Relaxed structures from a DFT study of Er on Al's site in InAl7N8 (Cm)

They can include metastable forms and reference structures, such as a clean host or a free molecule. Learned potentials proposed many of the starting structures, and made any amorphous part.

A periodic cell (Al55ErIn8N64), relaxed in r2SCAN:
128
Lattice="-10.1702 -6.3149 -0.003 10.1702 -6.3149 0.003 0.0301 -6.3149 10.9582" pbc="T T T"
Al -0.023 -9.476 0.037
N 1.923 -9.478 0.025
In -10.157 -6.315 -0.001
N -8.044 -6.315 0.004
Al -5.093 -6.315 0.029
N -3.147 -6.315 0.021
N 2.096 -6.316 0.002
Al 5.049 -6.315 0.035
N 7.011 -6.315 0.035
Al -0.023 -3.154 0.036
N 1.923 -3.153 0.024
Al -2.544 -11 0.906
Al 2.57 -11.05 0.947
Al -7.6 -7.896 0.944
Al 2.53 -7.894 0.944
Al 7.626 -7.946 0.909
Al 2.529 -4.737 0.943
N -0.66 -10.944 1.024
N -0.655 -8.011 1.021
Al -2.538 -7.887 0.953
N -5.726 -7.782 1.004
N 4.394 -7.783 0.992
N -5.726 -4.848 1.004
N 4.394 -4.847 0.992
Al -2.538 -4.743 0.953
N -0.655 -4.62 1.02
N -0.66 -1.686 1.024
N -3.27 -10.849 2.629
N 6.901 -8.096 2.632
Al 0.061 -11.013 2.748
N 1.95 -11.012 2.748
N -8.221 -7.934 2.745
Al 5.038 -7.934 2.722
Al 5.038 -4.696 2.723
Al 0.061 -1.617 2.748
Al -5.096 -7.866 2.756
Al 0.002 -7.91 2.76
N 1.921 -7.907 2.768
N -3.178 -7.831 2.76
Al -5.096 -4.764 2.756
N -3.178 -4.799 2.76
Al 0.002 -4.72 2.76
N 1.922 -4.724 2.768
N -0.704 -9.477 3.522
N -5.808 -6.315 3.522
N 4.441 -6.316 3.51
N -0.704 -3.153 3.522
Er -2.523 -12.63 3.627
Al 7.566 -9.539 3.63
Al -2.605 -9.406 3.628
Al 2.521 -6.315 3.65
N -0.328 -12.63 3.683
Al 2.467 -12.63 3.654
Al -7.572 -9.471 3.66
N -5.672 -9.454 3.677
Al 2.598 -9.474 3.663
N 4.499 -9.491 3.679
Al -2.482 -6.315 3.658
N -0.56 -6.315 3.667
In 0.014 -15.786 5.481
N 1.995 -12.63 5.537
N -8.045 -9.468 5.487
Al -5.086 -9.469 5.515
N -3.129 -9.475 5.499
In 0.015 -9.474 5.481
N 2.126 -9.477 5.49
Al 5.085 -9.474 5.517
N 7.042 -9.469 5.502
In -5.067 -6.315 5.47
N -2.949 -6.315 5.485
Al 0.005 -6.315 5.515
N 1.963 -6.315 5.502
In 5.06 -6.314 5.514
Al 0.067 -12.629 5.551
N -3.02 -12.629 5.709
Al 2.585 -14.215 6.446
Al 7.654 -11.056 6.436
Al -7.611 -11.041 6.438
Al 2.585 -11.044 6.446
Al -2.516 -7.888 6.433
Al 2.559 -7.903 6.44
Al -2.52 -14.224 6.496
N -0.636 -14.093 6.497
N -0.636 -11.166 6.497
Al -2.521 -11.034 6.496
N -5.739 -10.92 6.502
N 4.459 -10.936 6.499
N -5.711 -8.007 6.496
N 4.431 -8.024 6.505
N -0.636 -7.776 6.495
N -0.637 -4.853 6.496
Al 0.017 -14.192 8.239
N 1.93 -14.193 8.248
N -8.246 -11.071 8.243
Al 0.017 -11.067 8.239
N 1.93 -11.067 8.248
Al -5.075 -11.024 8.24
Al 5.101 -11.033 8.239
N 7.018 -11.036 8.245
Al -5.07 -7.911 8.236
N -3.153 -7.909 8.242
Al 0.013 -7.873 8.238
N 1.925 -7.874 8.246
Al 5.095 -7.92 8.243
Al 0.013 -4.756 8.239
N -3.164 -14.244 8.276
N -3.164 -11.015 8.276
N -0.693 -12.63 8.996
N -5.78 -9.467 9.004
N 4.39 -9.478 9.007
N -0.69 -6.315 9.008
Al -2.466 -15.789 9.124
N -0.547 -15.79 9.142
Al 2.504 -15.79 9.135
Al -7.555 -12.63 9.13
N -5.634 -12.629 9.137
Al -2.583 -12.63 9.132
Al 2.609 -12.63 9.135
N 4.531 -12.629 9.141
Al 7.592 -12.63 9.136
Al -2.466 -9.471 9.124
N -0.547 -9.469 9.142
Al 2.504 -9.471 9.135
N -2.927 -15.758 10.927
N -2.927 -9.502 10.927
In -5.036 -15.793 10.95
In 0.017 -12.63 10.952
In -5.036 -9.468 10.95

A periodic cell (Al27ErIn4N32), relaxed in HSE06:
64
Lattice="-5.0701 6.3149 5.4776 5.0701 6.3149 -5.4776 -5.1002 6.3149 -5.4806" pbc="T T T"
Al 0.04 11.022 -8.211
N -0.737 9.497 -7.435
Al -2.636 9.422 -7.327
Er -2.554 12.637 -7.33
N -0.346 12.637 -7.276
Al -2.637 15.851 -7.328
N -3.001 6.322 -5.479
N -3.168 9.49 -5.459
In -0.002 9.491 -5.487
N 2.099 9.523 -5.501
N -3.167 15.784 -5.459
Al -0.032 6.322 -5.444
N 1.923 6.322 -5.434
Al -5.12 9.479 -5.441
Al -5.12 15.795 -5.441
N -3.058 12.637 -5.234
Al -2.548 7.9 -4.554
Al 2.528 7.96 -4.57
N -0.687 7.798 -4.507
N -5.753 8.005 -4.458
N -5.755 10.931 -4.451
Al -2.553 11.044 -4.453
N -0.661 11.169 -4.461
Al -2.553 14.23 -4.453
N -5.755 14.342 -4.451
N -5.753 17.269 -4.458
N 1.796 4.538 -2.85
N 1.796 8.106 -2.851
Al -0.068 4.706 -2.762
Al -0.068 7.938 -2.762
N -3.131 4.71 -2.742
Al -5.03 7.936 -2.734
N -3.131 7.934 -2.742
Al -5.104 11.034 -2.71
N -3.195 11.021 -2.664
Al -0.018 11.085 -2.714
Al -5.104 14.24 -2.71
N -3.195 14.253 -2.664
N -0.665 6.322 -1.972
N -5.807 9.462 -1.957
N -0.732 12.637 -1.951
N -0.595 3.141 -1.802
Al -2.494 3.17 -1.822
Al -2.609 6.322 -1.835
Al -2.494 9.474 -1.822
N -0.595 9.503 -1.802
Al -7.584 12.637 -1.822
N -5.663 12.637 -1.816
Al -2.619 12.637 -1.816
In -0.004 0.007 -0.005
N -3.09 6.322 0.047
In -0.042 6.322 0.029
N -2.971 9.436 -0.023
In -5.073 9.468 -0.01
Al -5.027 6.322 0.07
Al -2.542 10.999 0.908
Al -7.618 11.059 0.924
Al -2.525 4.742 0.97
N -5.731 7.789 1.017
Al -2.525 7.902 0.97
N -5.757 11.161 0.971
N -3.175 4.803 2.769
N -3.175 7.841 2.769
Al -5.088 7.873 2.764

A periodic cell (Al27ErIn4N32, charge +1, net moment 1 μB), relaxed in HSE06:
64
Lattice="-5.0701 6.3149 5.4776 5.0701 6.3149 -5.4776 -5.1002 6.3149 -5.4806" pbc="T T T"
Al 0.031 11.024 -8.224
N -0.736 9.495 -7.447
Al -2.63 9.421 -7.335
Er -2.575 12.638 -7.278
N -0.368 12.637 -7.28
Al -2.63 15.853 -7.335
Al -0.033 6.322 -5.451
Al -5.111 9.461 -5.458
N -3.165 9.489 -5.468
In -0.003 9.492 -5.503
N 2.104 9.529 -5.493
Al -5.111 15.813 -5.458
N -3.165 15.785 -5.468
N 1.919 6.322 -5.434
N -3.096 12.637 -5.102
Al -2.549 7.892 -4.561
Al 2.534 7.949 -4.576
N -0.686 7.803 -4.517
N -5.752 8.006 -4.471
N -5.729 10.924 -4.459
N -0.68 11.181 -4.483
N -5.729 14.35 -4.459
N -5.752 17.268 -4.471
Al -2.558 10.975 -4.405
Al -2.558 14.299 -4.405
N 1.811 4.559 -2.847
Al -0.061 4.697 -2.781
Al -0.061 7.947 -2.782
N 1.811 8.085 -2.847
N -3.135 4.716 -2.747
Al -5.04 7.935 -2.746
N -3.135 7.929 -2.747
Al -5.099 11.036 -2.701
Al -0.025 11.091 -2.723
Al -5.099 14.238 -2.701
N -3.196 11.013 -2.64
N -3.196 14.261 -2.64
N -0.646 6.322 -1.994
N -5.806 9.465 -1.969
N -0.733 12.637 -1.961
Al -2.604 6.322 -1.861
N -0.589 3.142 -1.816
Al -2.489 3.185 -1.816
Al -2.49 9.459 -1.815
N -0.59 9.502 -1.816
Al -7.586 12.637 -1.83
N -5.665 12.637 -1.827
Al -2.615 12.637 -1.801
N -3.072 6.322 0.029
In -0.132 6.322 0.004
N -2.966 9.43 -0.015
In -5.074 9.467 -0.024
N -8.07 12.637 -0.014
Al -5.009 6.322 0.053
Al -2.537 11.01 0.902
Al -7.619 11.067 0.917
Al -2.527 4.741 0.967
N -5.75 7.778 0.994
Al -2.527 7.903 0.966
N -5.756 11.157 0.961
N -3.177 4.8 2.751
N -3.176 7.844 2.751
Al -5.095 7.868 2.755
In -5.072 6.322 5.464

A periodic cell (Al27ErIn4N32, charge -2), relaxed in HSE06:
64
Lattice="-5.0701 6.3149 5.4776 5.0701 6.3149 -5.4776 -5.1002 6.3149 -5.4806" pbc="T T T"
Al -0.018 10.992 -8.239
N -0.753 9.467 -7.454
Al -2.642 9.424 -7.333
Er -2.638 12.629 -7.27
N -0.332 12.63 -7.305
Al -2.642 15.836 -7.333
In -5.097 6.315 -5.48
N -2.994 6.315 -5.467
N 1.941 6.315 -5.452
Al -5.103 9.547 -5.455
N -3.145 9.481 -5.458
In 0.031 9.464 -5.52
N 2.124 9.533 -5.512
Al -5.103 15.713 -5.455
N -3.145 15.779 -5.458
Al -0.021 6.316 -5.437
Al -0.096 12.63 -5.376
N -2.677 12.631 -5.124
Al 2.536 7.964 -4.587
N -0.663 7.804 -4.527
Al -2.529 7.887 -4.526
N -5.752 8.029 -4.503
N -5.756 11 -4.471
N -5.755 14.259 -4.472
N -5.751 17.231 -4.503
Al -2.484 11.012 -4.422
N -0.591 11.084 -4.421
Al -2.484 14.249 -4.422
N 1.806 4.525 -2.888
N 1.805 8.105 -2.886
N -3.225 4.638 -2.767
Al -5.088 7.954 -2.761
N -3.225 7.993 -2.767
Al -0.092 4.777 -2.716
Al -0.093 7.854 -2.717
Al -5.105 11.049 -2.743
N -3.193 11.012 -2.651
Al 0.015 11.054 -2.695
Al -5.104 14.211 -2.743
N -3.193 14.248 -2.651
N -1.044 6.316 -2.228
N -5.823 9.478 -1.975
N -0.709 12.63 -1.96
Al -2.82 6.315 -1.876
N -0.595 3.147 -1.804
Al -2.494 3.175 -1.83
Al -2.494 9.455 -1.83
N -0.594 9.484 -1.804
Al -7.565 12.63 -1.806
N -5.65 12.63 -1.806
Al -2.602 12.63 -1.837
In 0.07 6.313 -0.202
N -2.945 9.412 -0.034
In -5.038 9.482 -0.041
N -3.191 6.315 0.05
Al -2.527 7.854 0.95
Al -2.534 10.981 0.89
Al -2.527 4.776 0.95
Al -7.599 11.059 0.951
N -5.732 11.142 0.952
N -5.661 7.862 1.057
N -3.154 4.804 2.783
N -3.153 7.827 2.783
Al -5.054 7.892 2.783

A periodic cell (Al27ErIn4N32, charge -1, net moment 1 μB), relaxed in HSE06:
64
Lattice="-5.0701 6.3149 5.4776 5.0701 6.3149 -5.4776 -5.1002 6.3149 -5.4806" pbc="T T T"
Al 0.006 11.008 -8.229
N -0.745 9.478 -7.451
Al -2.638 9.421 -7.337
Er -2.616 12.63 -7.293
N -0.364 12.63 -7.288
Al -2.638 15.839 -7.337
N -2.997 6.315 -5.481
Al -5.11 9.514 -5.457
N -3.155 9.483 -5.464
In 0.013 9.478 -5.509
N 2.113 9.527 -5.508
Al -5.11 15.746 -5.456
N -3.155 15.777 -5.464
Al -0.028 6.315 -5.445
N 1.93 6.315 -5.448
N -2.917 12.63 -5.137
Al -2.543 7.893 -4.551
Al 2.536 7.957 -4.584
N -0.678 7.8 -4.523
N -5.749 8.016 -4.489
N -5.748 10.969 -4.468
N -0.629 11.135 -4.454
N -5.748 14.29 -4.468
N -5.749 17.244 -4.489
Al -2.519 11.022 -4.431
Al -2.519 14.238 -4.431
N 1.801 4.53 -2.876
N 1.801 8.1 -2.876
N -3.179 4.681 -2.76
Al -5.065 7.938 -2.752
N -3.18 7.95 -2.76
Al -0.08 7.903 -2.75
Al -0.079 4.728 -2.749
Al -5.103 11.039 -2.732
N -3.195 11.006 -2.652
Al -0.002 11.071 -2.715
Al -5.103 14.221 -2.732
N -3.195 14.254 -2.652
N -0.849 6.316 -2.096
N -5.815 9.467 -1.973
N -0.723 12.63 -1.963
Al -2.699 6.315 -1.861
N -0.596 3.135 -1.814
Al -2.495 3.174 -1.828
Al -2.495 9.457 -1.828
N -0.596 9.495 -1.814
Al -7.573 12.63 -1.822
N -5.656 12.63 -1.814
Al -2.613 12.63 -1.83
In 0.045 6.314 -0.098
N -3.129 6.315 0.038
N -2.957 9.418 -0.03
In -5.056 9.467 -0.031
In -0.002 12.63 -0.01
Al -5.066 6.315 0.073
Al -2.534 10.989 0.893
Al -7.613 11.053 0.926
Al -2.516 4.757 0.955
N -5.699 7.81 1.024
Al -2.516 7.874 0.955
N -5.748 11.146 0.956
N -3.163 4.799 2.768
N -3.163 7.831 2.768
Al -5.072 7.875 2.763

A periodic cell (Al27ErIn4N32), relaxed in DD-RSH-CAM:
64
Lattice="-5.0701 6.3149 5.4776 5.0701 6.3149 -5.4776 -5.1002 6.3149 -5.4806" pbc="T T T"
Al 0.043 11.021 -8.212
N -0.736 9.498 -7.436
Al -2.636 9.421 -7.331
Er -2.556 12.637 -7.33
N -0.34 12.637 -7.276
Al -2.637 15.852 -7.331
N -3 6.322 -5.479
N -3.166 9.49 -5.459
In -0.005 9.491 -5.486
N 2.099 9.524 -5.502
N -3.166 15.784 -5.46
Al -0.033 6.322 -5.443
N 1.925 6.322 -5.434
Al -5.121 9.479 -5.439
Al -5.12 15.795 -5.439
N -3.062 12.637 -5.227
Al -2.546 7.899 -4.554
Al 2.528 7.964 -4.57
N -0.688 7.796 -4.506
N -5.753 8.007 -4.456
Al -2.552 11.047 -4.451
N -0.661 11.172 -4.46
Al -2.551 14.227 -4.451
N -5.753 17.267 -4.457
N -5.756 10.928 -4.449
N -5.756 14.346 -4.449
N 1.793 4.532 -2.854
N 1.793 8.112 -2.855
Al -0.069 4.705 -2.764
Al -0.069 7.939 -2.764
N -3.129 4.71 -2.743
Al -5.028 7.937 -2.734
N -3.13 7.934 -2.743
Al -5.105 11.032 -2.711
N -3.195 11.02 -2.664
Al -0.018 11.087 -2.715
Al -5.104 14.241 -2.711
N -3.195 14.253 -2.664
N -0.663 6.322 -1.973
N -5.807 9.461 -1.959
N -0.732 12.637 -1.953
N -0.597 3.14 -1.803
Al -2.494 3.17 -1.821
Al -2.608 6.322 -1.837
Al -2.494 9.474 -1.821
N -0.597 9.504 -1.803
Al -7.585 12.637 -1.822
N -5.664 12.637 -1.817
Al -2.618 12.637 -1.816
In -0.006 0.007 -0.003
N -3.085 6.322 0.048
In -0.047 6.322 0.033
N -2.971 9.435 -0.024
In -5.075 9.467 -0.009
Al -5.023 6.322 0.072
Al -2.542 10.995 0.908
Al -7.617 11.06 0.924
Al -2.524 4.739 0.971
N -5.731 7.787 1.018
Al -2.524 7.905 0.97
N -5.758 11.163 0.972
N -3.175 4.803 2.769
N -3.175 7.841 2.769
Al -5.088 7.872 2.763

A periodic cell (Al27ErIn4N32, charge -1, net moment 1 μB), relaxed in DD-RSH-CAM:
64
Lattice="-5.0701 6.3149 5.4776 5.0701 6.3149 -5.4776 -5.1002 6.3149 -5.4806" pbc="T T T"
Al 0.011 11.006 -8.23
N -0.744 9.48 -7.451
Al -2.637 9.42 -7.34
Er -2.617 12.63 -7.296
N -0.356 12.63 -7.288
Al -2.637 15.84 -7.34
Al -5.111 9.513 -5.456
N -3.153 9.483 -5.465
In 0.01 9.479 -5.506
N 2.112 9.527 -5.51
Al -5.111 15.747 -5.456
N -3.153 15.777 -5.465
Al -0.03 6.315 -5.444
N 1.932 6.315 -5.447
N -2.926 12.63 -5.135
Al -2.541 7.891 -4.552
Al 2.536 7.962 -4.585
N -0.679 7.797 -4.522
N -5.749 8.018 -4.486
N -5.75 10.963 -4.464
N -0.63 11.14 -4.453
N -5.749 14.296 -4.465
N -5.749 17.242 -4.486
Al -2.52 11.027 -4.43
Al -2.519 14.234 -4.43
N 1.798 4.523 -2.882
N 1.797 8.107 -2.881
N -3.176 4.681 -2.761
Al -0.081 4.725 -2.752
Al -5.059 7.939 -2.752
N -3.176 7.949 -2.761
Al -0.081 7.906 -2.752
Al -5.104 11.037 -2.731
N -3.195 11.006 -2.653
Al -0.003 11.073 -2.716
Al -5.104 14.223 -2.731
N -3.195 14.254 -2.653
N -0.842 6.316 -2.091
N -5.814 9.465 -1.973
N -0.723 12.63 -1.964
Al -2.693 6.315 -1.862
N -0.598 3.133 -1.815
Al -2.496 3.172 -1.828
Al -2.496 9.458 -1.828
N -0.598 9.498 -1.815
Al -7.575 12.63 -1.822
N -5.658 12.63 -1.815
Al -2.612 12.63 -1.83
In 0.038 6.314 -0.088
N -3.122 6.315 0.04
N -2.958 9.418 -0.033
In -5.06 9.466 -0.028
N -8.067 12.63 -0.004
In -0.004 12.63 -0.009
Al -5.059 6.315 0.074
Al -2.534 10.983 0.892
Al -7.611 11.054 0.925
Al -2.515 4.753 0.955
N -5.7 7.805 1.025
Al -2.515 7.877 0.955
N -5.749 11.148 0.956
N -3.164 4.799 2.768
N -3.164 7.831 2.768
Al -5.073 7.873 2.761

A periodic cell (Al27ErIn4N32, charge +1, net moment 1 μB), relaxed in DD-RSH-CAM:
64
Lattice="-5.0701 6.3149 5.4776 5.0701 6.3149 -5.4776 -5.1002 6.3149 -5.4806" pbc="T T T"
Al 0.03 11.023 -8.223
N -0.736 9.493 -7.449
Al -2.628 9.423 -7.338
Er -2.597 12.637 -7.279
N -0.381 12.637 -7.281
Al -2.628 15.851 -7.338
Al -5.112 9.467 -5.455
N -3.163 9.489 -5.465
In -0.001 9.49 -5.502
N 2.105 9.526 -5.492
Al -5.112 15.807 -5.455
N -3.162 15.785 -5.465
Al -0.03 6.322 -5.449
N 1.927 6.322 -5.442
N -3.099 12.637 -5.086
Al -2.543 7.888 -4.562
Al 2.536 7.953 -4.574
N -0.684 7.8 -4.515
N -5.749 8.009 -4.47
N -5.73 10.927 -4.458
N -0.678 11.18 -4.485
N -5.73 14.347 -4.458
N -5.749 17.266 -4.47
Al -2.548 10.967 -4.399
Al -2.548 14.307 -4.399
N 1.811 4.559 -2.848
N -3.135 4.712 -2.751
Al -0.059 4.698 -2.783
N -3.135 7.933 -2.75
Al -0.059 7.946 -2.783
N 1.811 8.085 -2.847
Al -5.04 7.937 -2.745
Al -5.1 11.035 -2.705
Al -0.022 11.091 -2.725
Al -5.1 14.239 -2.705
N -3.195 11.01 -2.644
N -3.195 14.265 -2.644
N -0.653 6.322 -2.004
N -5.806 9.466 -1.971
N -0.731 12.637 -1.965
Al -2.616 6.322 -1.865
N -0.592 3.143 -1.817
Al -2.49 3.186 -1.809
Al -2.49 9.458 -1.809
N -0.592 9.502 -1.817
Al -7.583 12.637 -1.829
N -5.662 12.637 -1.826
Al -2.612 12.637 -1.812
N -3.066 6.322 0.034
In -0.167 6.322 -0.005
N -2.965 9.434 -0.014
In -5.071 9.47 -0.025
N -8.069 12.637 -0.014
Al -5.007 6.322 0.053
Al -2.534 11.007 0.904
Al -7.613 11.071 0.916
Al -2.527 4.732 0.973
N -5.748 7.779 0.992
Al -2.527 7.912 0.973
N -5.754 11.16 0.963
N -3.175 4.799 2.757
N -3.175 7.845 2.757
Al -5.092 7.868 2.752
In -5.073 6.322 5.464

A periodic cell (Al27ErIn4N32, charge -2), relaxed in DD-RSH-CAM:
64
Lattice="-5.0701 6.3149 5.4776 5.0701 6.3149 -5.4776 -5.1002 6.3149 -5.4806" pbc="T T T"
Al -0.01 10.99 -8.239
N -0.752 9.47 -7.454
Al -2.64 9.422 -7.337
Er -2.638 12.629 -7.275
N -0.322 12.63 -7.304
Al -2.64 15.838 -7.337
In -5.099 6.315 -5.479
N -2.994 6.315 -5.467
N 1.942 6.315 -5.452
Al -5.104 9.545 -5.454
N -3.143 9.482 -5.459
In 0.027 9.465 -5.517
N 2.123 9.534 -5.515
Al -5.104 15.715 -5.455
N -3.143 15.779 -5.459
Al -0.023 6.316 -5.437
Al -0.087 12.63 -5.374
N -2.689 12.631 -5.122
Al 2.537 7.97 -4.589
N -0.664 7.801 -4.527
Al -2.528 7.885 -4.528
N -5.752 8.03 -4.499
N -5.759 10.992 -4.467
N -5.757 14.267 -4.468
N -5.752 17.23 -4.5
Al -2.484 11.016 -4.421
N -0.593 11.09 -4.42
Al -2.483 14.245 -4.421
N 1.803 4.517 -2.894
N 1.802 8.113 -2.893
N -3.219 4.639 -2.768
Al -5.081 7.955 -2.762
N -3.22 7.991 -2.768
Al -0.094 4.773 -2.719
Al -0.095 7.858 -2.721
Al -5.106 11.046 -2.741
N -3.194 11.013 -2.651
Al 0.013 11.056 -2.696
Al -5.106 14.213 -2.742
N -3.194 14.247 -2.652
N -1.034 6.316 -2.216
N -5.822 9.475 -1.975
N -0.71 12.63 -1.961
Al -2.811 6.315 -1.877
N -0.598 3.144 -1.805
Al -2.495 3.173 -1.831
Al -2.495 9.457 -1.831
N -0.598 9.486 -1.805
Al -7.567 12.63 -1.806
N -5.653 12.63 -1.807
Al -2.602 12.63 -1.837
In 0.06 6.313 -0.19
N -2.946 9.411 -0.037
In -5.042 9.48 -0.037
N -3.182 6.315 0.052
Al -2.533 10.975 0.888
Al -7.597 11.06 0.949
Al -2.527 4.772 0.951
Al -2.527 7.858 0.951
N -5.734 11.145 0.952
N -5.662 7.856 1.058
N -3.156 4.804 2.784
N -3.155 7.826 2.783
Al -5.056 7.89 2.782
